Relaxed structures: amorphous Ge40As20P9Te31

A learned potential made each cell by melting and quenching, and DFT then relaxed it at 0 K.

A cell of the glass, with its volume free (As19Ge39P9Te30), relaxed in r2SCAN+rVV10:
97
Lattice="13.9332 0 0 0 13.9332 0 0 0 13.9332" pbc="T T T"
Te 12.771 6.997 0.011
Ge 7.88 10.622 0.014
P 5.381 11.097 0.015
As 2.57 8.301 0.184
Ge 4.151 2.639 0.529
Te 1.071 11.614 0.53
Te 10.911 9.956 0.804
P 5.617 13.168 0.802
As 7.948 13.402 0.879
Te 1.845 1.47 1.062
Ge 3.99 6.454 1.064
As 7.907 1.926 1.218
As 6.132 7.584 1.732
Ge 0.829 9.148 1.805
Te 11.569 0.381 1.865
Ge 5.296 9.926 2.095
Ge 0.083 6.33 2.333
Ge 2.501 13.066 2.288
Te 13.106 3.802 2.435
Te 9.317 5.433 2.433
Te 5.819 3.048 2.506
Ge 10.637 11.888 2.555
Ge 8.285 12.467 3.118
Ge 4.899 13.499 3.12
Ge 9.839 7.956 3.223
Te 3.126 5.296 3.253
Te 3.067 9.288 3.443
Ge 1.484 2.991 3.572
As 6.173 11.378 3.86
Ge 10.554 1.548 3.998
Te 12.335 7.472 4.231
Ge 10.327 4.039 4.376
Ge 6.804 5.812 4.396
Te 1.032 13.225 4.479
Te 11.681 11.025 4.8
As 8.693 0.177 4.924
Ge 2.222 11.042 5.256
Te 8.135 8.119 5.41
Ge 12.154 5.214 5.663
P 8.44 4.602 5.869
Te 12.277 1.289 5.989
Ge 10.712 13.12 6.006
Te 0.609 4.4 6.193
As 4.287 11.519 6.505
P 7.606 2.771 6.574
Te 4.878 5.623 6.64
Te 0.862 9.275 6.589
Te 4.493 0.918 6.912
Te 4.951 8.999 6.964
Ge 8.961 6.451 7.271
Te 7.567 11.897 7.372
Ge 5.586 3.356 7.642
As 11.38 6.644 7.554
Ge 1.696 13.846 8
As 9.116 1.983 8.167
Te 10.744 9.798 8.2
Ge 10.003 12.292 8.202
Ge 2.666 9.015 8.606
As 3.017 11.641 8.625
Ge 13.785 2.539 8.708
Ge 0.73 6.466 8.711
Ge 5.992 13.538 8.675
Te 13.642 12.043 9.215
As 7.67 7.009 9.368
Ge 6.42 9.958 9.519
P 9.511 3.713 9.692
Te 3.062 5.548 9.737
Ge 11.029 5.568 9.708
Ge 7.297 1.35 9.759
As 5.707 3.201 10.099
Ge 11.405 13.095 10.107
Te 2.01 1.522 10.205
As 4.838 11.996 10.199
Te 13.355 4.681 10.412
Ge 7.563 4.776 10.486
As 12.232 1.399 10.574
Te 0.305 8.456 10.643
Ge 9.665 7.403 10.837
Ge 10.684 9.665 10.885
Ge 10.118 2.261 11.442
Te 8.395 11.044 11.357
Ge 1.088 13.109 11.354
Te 5.224 8.21 11.57
P 8.344 0.733 11.77
As 2.139 4.817 12.103
P 13.128 0.295 12.43
P 11.386 12.863 12.448
Ge 3.437 10.215 12.548
Ge 12.484 10.695 12.646
Ge 1.088 7.037 12.657
As 5.07 0.818 13.015
P 7.033 2.082 12.966
As 7.944 4.863 12.98
As 4.367 4.799 13.176
As 9.081 7.024 13.163
Te 10.391 3.839 13.395
Ge 7.05 8.336 13.467

A cell of the glass, with its volume free (As21Ge41P9Te32), relaxed in r2SCAN+rVV10:
103
Lattice="14.1047 0 0 0 14.1047 0 0 0 14.1047" pbc="T T T"
P 10.554 6.61 0.077
Ge 7.626 9.558 0.06
Ge 12.123 0.998 0.252
Ge 3.145 1.698 0.27
P 12.759 6.659 0.344
As 7.973 12.09 0.4
Ge 5.59 12.858 0.554
Ge 9.816 0.041 0.828
Te 5.311 8.63 0.787
Ge 9.687 8.592 1.189
Te 11.63 10.37 1.238
As 0.321 12.356 1.221
Ge 9.403 4.894 1.402
As 13.739 4.836 1.498
Te 5.149 4.866 1.721
As 1.82 6.115 1.714
Ge 6.447 2.403 1.874
As 10.917 2.985 1.995
Ge 13.028 8.355 2.003
Ge 13.491 0.286 2.194
P 8.942 1.735 2.364
As 1.32 8.414 2.57
Ge 3.437 11.003 2.625
Te 4.569 13.52 2.84
Te 1.051 2.017 3.184
Ge 8.003 5.852 3.398
P 9.55 7.837 3.41
Te 1.138 11.819 3.711
Ge 11.811 7.319 3.845
Te 7.418 11.214 3.81
Ge 13.094 5.195 3.89
Te 11.904 13.293 4.031
P 9.257 1.087 4.423
Ge 11.436 3.452 4.375
As 6.002 2.826 4.605
Ge 9.761 9.957 4.7
Ge 4.003 10.038 4.927
P 9.383 4.58 5.024
Te 2.874 4.756 5.042
Ge 0.84 7.945 4.951
Te 5.712 7.97 5.003
Ge 2.192 0.393 5.115
Ge 7.717 13.458 5.143
P 8.173 2.788 5.323
P 0.605 5.669 5.576
Ge 11.808 1.273 5.688
Te 12.658 8.89 5.734
As 5.636 0.676 5.753
As 2.349 9.076 6.459
Ge 2.913 2.531 6.685
Ge 6.882 9.631 6.835
Te 4.442 11.86 6.781
Te 9.238 8.158 6.903
Te 0.019 0.475 6.992
Ge 4.008 7.015 7.169
Te 9.149 12.64 7.189
Te 11.864 4.779 7.31
Ge 1.812 11.43 7.395
P 8.416 2.504 7.513
Te 6.146 5.152 7.584
Ge 9.252 5.157 7.635
Ge 10.231 0.905 7.661
As 6.489 1.224 8.076
As 0.828 2.686 8.183
Ge 4.754 3.049 8.308
As 0.294 7.3 8.305
Te 12.635 11.041 8.594
Te 5.279 8.696 8.981
Ge 10.199 9.911 9.04
As 12.709 5.905 9.5
Te 3.386 0.241 9.594
Te 2.249 6.011 9.566
Ge 6.974 6.631 9.788
Ge 0.059 9.291 9.781
As 11.191 0.307 9.993
Te 2.27 10.53 9.992
As 11.342 7.848 10.275
Te 6.586 11.507 10.446
As 12.213 2.545 10.498
Ge 0.517 1.735 10.596
Te 9.266 4.648 10.627
Ge 4.422 2.531 10.777
As 8.917 0.707 10.918
Ge 3.601 7.77 11.143
Ge 4.734 13.07 11.404
As 0.751 13.44 11.395
Te 5.281 5.646 11.713
As 13.033 8.692 11.84
As 8.134 8.876 11.795
Ge 9.72 6.894 11.874
Te 10.157 10.694 11.942
Ge 8.351 12.603 12.03
Te 2.121 3.203 12.221
Ge 13.985 6.342 12.309
Te 12.499 13.08 12.584
As 11.731 2.975 12.85
Te 5.585 0.902 13.071
Ge 9.597 1.702 13.055
Te 3.559 11.566 13.338
Te 1.941 7.547 13.558
Te 7.898 3.593 13.74
Ge 1.861 13.638 13.697
Ge 6.548 6.385 14.089

A cell of the glass, with its volume free (As19Ge39P9Te30), relaxed in r2SCAN+rVV10:
97
Lattice="13.9304 0 0 0 13.9304 0 0 0 13.9304" pbc="T T T"
Te 1.301 4.207 0.009
As 2.776 8.079 0.082
Te 0.353 13.831 0.081
Te 8.153 13.802 0.176
As 10.115 3.255 0.346
As 4.157 1.126 0.379
As 8.331 4.959 0.448
P 13.654 9.737 0.41
As 5.022 11.344 0.419
Ge 5.325 8.666 0.465
Te 8.477 8.923 0.644
Ge 12.034 6.384 0.724
Ge 12.342 11.866 0.828
Te 4.814 5.23 1.295
Ge 6.329 1.265 1.51
Ge 9.652 6.77 1.558
Ge 2.907 11.05 1.628
P 10.161 10.68 1.716
Ge 6.869 3.716 2.013
P 13.521 8.465 2.185
Ge 8.341 12.149 2.176
Ge 1.702 13.134 2.231
Ge 1.9 7.719 2.364
P 6.124 11.051 2.458
Ge 11.069 3.591 2.623
Te 3.015 1.401 2.695
Ge 2.158 5.09 2.65
As 12.939 5.243 2.748
Te 11.791 1.161 3.088
As 5.484 8.853 3.112
As 3.12 9.549 3.592
P 10.793 10.603 3.78
As 6.231 0.565 3.942
As 9.501 6.965 4.005
As 4.968 12.384 3.977
As 8.533 13.652 4.101
As 12.732 9.322 4.248
Ge 9.557 4.546 4.341
Te 0.331 12.642 4.348
Ge 11.929 6.903 4.395
Ge 1.4 3.251 4.644
Te 7.113 3.76 4.64
Ge 8.668 9.859 4.74
Ge 13.688 1.283 4.848
Te 3.833 6.148 5.005
P 8.259 12.083 5.792
As 6.053 11.339 5.937
P 0.447 4.693 6.411
Te 3.22 2.351 6.54
Te 10.705 4.042 6.594
Ge 12.416 6.07 6.696
As 2.866 13.69 6.77
Ge 2.074 6.317 6.91
Te 10.031 9.188 6.967
Ge 5.423 5.199 7.099
Te 6.498 7.805 7.103
As 0.716 8.317 7.186
Te 2.739 10.02 7.267
Te 13.29 1.138 7.495
Ge 5.188 13.087 7.451
Ge 10.512 1.014 7.567
Te 6.978 1.073 7.755
Ge 0.962 3.306 8.306
Ge 8.666 11.133 8.402
Te 11.185 12.377 8.404
P 3.604 5.921 8.682
Ge 8.632 7.573 8.781
Te 7.629 4.459 8.958
Ge 5.417 2.912 9.195
Ge 11.299 6.437 9.2
Ge 4.825 7.886 9.219
Ge 2.254 13.185 9.211
Te 12.141 9.022 9.631
Ge 0.725 8.003 9.733
Ge 3.234 9.716 9.9
Te 4.698 12.094 9.895
Te 13.72 5.4 10.108
Ge 7.897 0.008 10.245
Te 10.149 1.742 10.244
As 0.848 11.598 10.545
Te 8.194 9.605 10.624
Ge 12.71 12.892 10.58
Te 2.205 1.306 10.949
Te 13.208 1.568 10.985
Ge 3.504 5.295 11.071
Ge 8.387 3.609 11.351
Te 6.148 1.648 11.548
Te 5.684 6.766 11.453
Te 9.904 6.077 11.725
Ge 10.701 8.962 11.966
Ge 1.465 6.497 12.375
Te 11.06 11.923 12.384
Ge 2.25 12.719 12.416
As 11.728 4.581 12.938
As 13.085 7.899 12.974
Ge 3.88 3.482 13.272
P 1.775 10.158 13.677

A cell of the glass, with its volume free (As21Ge41P9Te32), relaxed in r2SCAN+rVV10:
103
Lattice="14.2582 0 0 0 14.2582 0 0 0 14.2582" pbc="T T T"
Ge 3.028 7.704 0.522
As 12.026 1.536 0.587
P 8.643 2.571 0.565
As 10.71 3.561 0.557
As 13.777 5.923 0.827
As 10.192 11.609 0.757
Te 9.365 7.338 0.851
Ge 3.777 2.058 1.016
Ge 0.675 3.723 1.111
Ge 6.721 7.716 1.095
P 2.929 4.174 1.402
P 9.044 0.681 1.602
Te 5.42 12.578 1.644
Ge 12.417 12.051 1.786
As 2.204 0.353 1.879
Ge 7.237 4.084 2.037
P 1.223 6.997 1.978
As 3.906 9.322 2.238
Ge 6.663 10.264 2.408
Ge 6.847 0.324 2.579
As 5.504 2.353 2.71
Ge 12.203 9.692 2.678
As 0.259 1.816 2.762
Ge 0.211 8.838 3.028
Te 1.917 10.818 3.045
Te 9.11 11.247 3.088
Ge 10.087 8.395 3.229
Te 11.9 5.879 3.488
Te 6.378 6.626 3.549
As 10.175 3.936 3.853
Ge 2.013 5.995 4.045
Ge 3.978 7.583 3.975
Ge 13.272 12.998 4.063
Ge 12.155 2.393 4.225
As 1.907 2.685 4.356
Te 11.028 0.025 4.6
Ge 4.851 12.561 4.914
Te 7.112 14.036 5.124
Te 6.498 10.32 5.211
Te 12.236 10.717 5.161
As 2.743 0.624 5.401
Te 0.587 7.924 5.483
Te 6.809 3.8 5.767
Ge 0.662 4.152 5.937
Ge 12.975 5.995 6.006
Ge 9.306 4.47 6.122
Ge 4.513 8.807 6.051
Te 9.574 7.106 6.288
Te 12.856 2.476 6.882
P 3.856 1.844 7.048
Ge 0.664 11.074 7.033
Te 0.929 13.868 7.184
Ge 6.335 1.654 7.316
As 6.007 7.184 7.29
Ge 2.624 3.854 7.548
Ge 3.13 10.384 7.488
Te 4.69 12.529 7.788
Te 9.402 0.056 7.905
Ge 10.798 3.62 8.04
Ge 4.345 5.574 8.295
As 10.705 9.423 8.579
Ge 3.059 0.347 8.854
Te 13.671 6.924 8.941
As 9.556 7.272 8.926
Ge 11.636 12.916 8.859
As 7.316 10.638 8.992
P 6.069 8.597 9.207
Ge 11.416 5.712 9.255
Te 5.899 3.767 9.484
Ge 3.812 9.25 9.579
Te 0.135 11.111 9.75
Te 1.663 3.292 9.945
Ge 12.706 9.11 10.03
Te 2.852 6.877 10.063
P 9.273 10.189 10.238
Te 12.92 0.637 10.278
Ge 11.038 2.534 10.342
Ge 8.743 13.897 10.331
As 6.325 13.994 10.752
As 10.339 12.14 11.008
Ge 6.158 11.531 11.054
Te 6.535 7.167 11.236
Ge 3.894 3.903 11.424
As 3.96 10.573 11.594
P 9.597 1.325 11.716
Te 11.267 4.799 11.703
Ge 9.031 8.471 12.115
Te 2.815 13.765 12.257
Te 12.113 8.619 12.548
As 7.793 2.531 12.598
Ge 0.03 6.789 12.608
As 4.189 1.683 12.815
Ge 5.229 8.851 13.023
As 6.412 0.505 13.105
Ge 11.088 14.211 13.055
Te 14.051 2.31 13.242
Te 1.419 9.016 13.239
Te 7.468 10.565 13.179
Ge 3.469 5.42 13.699
Te 13.733 12.24 13.721
Te 6.136 5.144 13.957
Ge 1.032 0.004 14.053
P 9.068 13.511 14.225

A cell of the glass, with its volume free (As19Ge39P9Te30), relaxed in r2SCAN+rVV10:
97
Lattice="13.9032 0 0 0 13.9032 0 0 0 13.9032" pbc="T T T"
Ge 1.422 8.194 0.132
Te 6.389 12.043 0.129
Ge 6.406 6.416 0.258
Ge 9.934 13.713 0.275
Te 12.799 4.292 0.538
Ge 2.498 4.655 0.568
Te 2.175 12.176 0.616
As 12.288 11.016 1.032
As 12.356 13.541 1.104
Ge 7.456 2.287 1.154
Te 5.066 1.04 1.617
P 6.397 4.4 1.628
As 11.121 5.919 1.77
As 4.645 8.995 1.853
P 12.716 7.512 2.106
Ge 4.211 3.555 2.182
P 2.392 8.491 2.273
As 8.978 13.344 2.602
As 10.775 2.712 2.71
Te 8.285 7.504 2.819
P 2.387 6.397 2.925
Te 4.82 11.215 3.147
Ge 11.379 8.986 3.233
P 13.075 10.639 3.21
P 11.27 13.452 3.201
As 8.537 1.803 3.337
As 7.735 4.913 3.464
Ge 0.3 6.695 3.779
Ge 1.67 10.496 3.838
Te 0.505 1.555 3.91
As 10.711 4.857 4.022
As 4.848 7.199 4.227
Ge 9.601 10.508 4.196
Ge 11.857 1.458 4.503
P 11.689 11.767 4.494
Ge 4.113 3.284 4.693
Ge 6.919 8.351 4.872
Ge 5.832 5.018 5.084
As 3.366 13.371 5.148
Te 13.043 4.946 5.243
Ge 6.209 10.639 5.316
As 5.224 1.114 5.35
Te 1.002 8.564 5.737
Te 11.138 8.934 5.935
Ge 1.589 0.777 6.187
Ge 9.795 6.57 6.233
Ge 3.633 8.127 6.174
Ge 2.322 4.299 6.251
Te 8.046 12.312 6.261
Te 8.976 3.373 6.576
Te 13.781 12.79 6.778
Ge 11.034 1.813 6.98
As 7.713 7.782 7.089
As 4.91 9.96 7.314
Ge 3.736 12.116 7.273
Ge 6.372 5.753 7.415
As 4.944 1.838 7.707
As 2.502 2.36 7.896
Te 3.741 6.173 7.985
Te 13.051 3.019 8.162
P 10.227 0.116 8.407
Ge 1.573 11.782 8.445
Te 11.022 6.405 8.649
Ge 7.189 13.034 8.687
As 4.82 13.601 8.934
Ge 9.606 4.096 9.121
P 8.419 1.102 9.198
Te 0.569 9.518 9.327
Te 10.336 10.365 9.357
Ge 12.288 13.826 9.707
Ge 8.855 7.897 9.761
Te 7.258 5.217 9.879
Ge 8.024 11.297 10.269
Ge 11.982 4.021 10.468
Te 6.37 9.356 10.704
Te 1.512 13.042 10.767
Te 0.833 5.067 10.923
Ge 0.929 2.289 11.07
As 11.442 11.926 11.234
Ge 13.743 11.05 11.328
Te 5.631 2.341 11.537
Ge 7.966 0.873 11.58
Te 12.229 1.596 11.897
Te 12.238 7.923 11.894
Ge 9.639 7.767 12.182
Te 3.374 8.108 12.281
Ge 3.909 12.1 12.389
Te 4.405 5.396 12.518
Ge 8.484 12.385 12.48
Ge 4.145 0.726 12.958
Te 8.728 5.442 13.044
Ge 13.885 6.274 13.138
As 9.307 2.083 13.327
Ge 6.426 9.31 13.486
Te 1.914 2.013 13.598
Ge 0.447 10.453 13.643
Te 9.106 9.707 13.842

A cell of the glass, with its volume free (As21Ge41P9Te32), relaxed in r2SCAN+rVV10:
103
Lattice="14.2651 0 0 0 14.2651 0 0 0 14.2651" pbc="T T T"
P 7.351 11.623 0.159
Ge 2.97 8.858 0.287
Te 0.983 10.621 0.379
As 4.585 13.945 0.37
P 12.54 7.638 0.52
As 11.05 11.101 0.464
Ge 0.496 2.547 0.601
Ge 8.545 2.962 0.55
P 1.819 6.871 0.818
Ge 7.012 13.872 0.754
Ge 10.717 0.131 1.347
Ge 3.28 5.245 1.603
As 10.471 7.372 1.616
Ge 6.32 3.113 1.711
Te 10.838 2.917 1.872
Te 4.856 9.657 1.943
Ge 4.223 1.636 2.007
Ge 13.742 9.118 2.029
As 9.944 9.731 2.216
Ge 4.242 12.261 2.181
Te 5.774 5.663 2.263
Te 13.057 13.637 2.506
Ge 7.441 14.199 3.2
As 2.136 12.761 3.326
Ge 13.522 2.019 3.37
Te 13.707 5.176 3.406
Ge 1.989 4.349 3.534
As 12.023 10.148 3.459
As 1.254 8.475 3.739
P 5.472 13.187 3.94
Te 1.849 1.817 4.149
Te 7.2 2.372 4.127
Te 9.302 12.686 4.258
Ge 9.967 2.569 4.515
Ge 1.746 10.783 4.651
Ge 11.789 7.993 4.776
Ge 11.787 13.556 4.812
Te 9.704 5.209 4.986
Ge 6.399 11.248 5.17
Ge 3.561 13.63 5.32
Te 7.639 8.571 5.377
P 14.058 8.111 5.53
Te 2.902 5.566 5.659
Ge 0.247 5.799 5.841
Te 12.522 1.539 5.931
Te 3.919 10.707 6.294
Ge 12.284 11.702 6.377
Ge 5.142 8.098 6.452
Ge 11.011 9.558 6.623
As 0.523 11.685 6.663
Te 5.029 1.724 7.117
Ge 2.093 3.192 7.402
Ge 8.739 4.957 7.364
Ge 0.406 9.384 7.429
Te 7.46 12.427 7.442
As 6.335 5.556 7.492
Te 13.667 4.159 7.713
Ge 8.611 9.72 7.684
Te 9.418 2.506 7.98
Te 1.61 0.444 8.441
Te 11.273 13.121 8.366
Te 2.222 7.831 8.455
P 6.222 8.925 8.465
As 9.257 7.09 8.565
Ge 5.409 3.702 8.763
Te 12.499 9.267 8.886
Ge 4.15 0.167 9.1
Ge 5.536 12.288 9.24
As 6.899 6.923 9.506
Te 3.103 4.506 9.641
Ge 13.369 6.696 9.599
Ge 13.497 13.825 9.595
P 4.967 10.026 9.848
Te 12.737 1.9 10.376
Ge 10.867 6.724 10.427
As 8.962 2.287 10.52
Ge 6.527 2.805 10.741
Ge 2.502 9.213 10.753
Te 9.29 10.456 10.963
As 13.728 11.92 11.142
Te 2.059 11.811 11.169
As 6.645 13.27 11.231
As 5.024 0.905 11.348
Ge 0.917 2.412 11.331
Te 10.335 4.39 11.642
Te 0.329 7.91 11.812
As 6.089 9.499 11.841
Ge 10.134 8.294 12.257
As 4.044 8.183 12.419
P 9.667 14.125 12.408
Te 6.042 4.706 12.491
Ge 1.931 5.934 12.798
As 5.552 11.73 12.892
Te 13.929 4.378 12.951
Ge 9.307 11.898 13.181
Te 1.178 0.399 13.313
As 11.669 0.611 13.329
As 12.11 9.379 13.287
P 8.06 1.035 13.448
Ge 8.48 5.017 13.415
Ge 13.328 12.986 13.419
As 8.697 7.407 14.117
Te 3.125 3.135 14.257
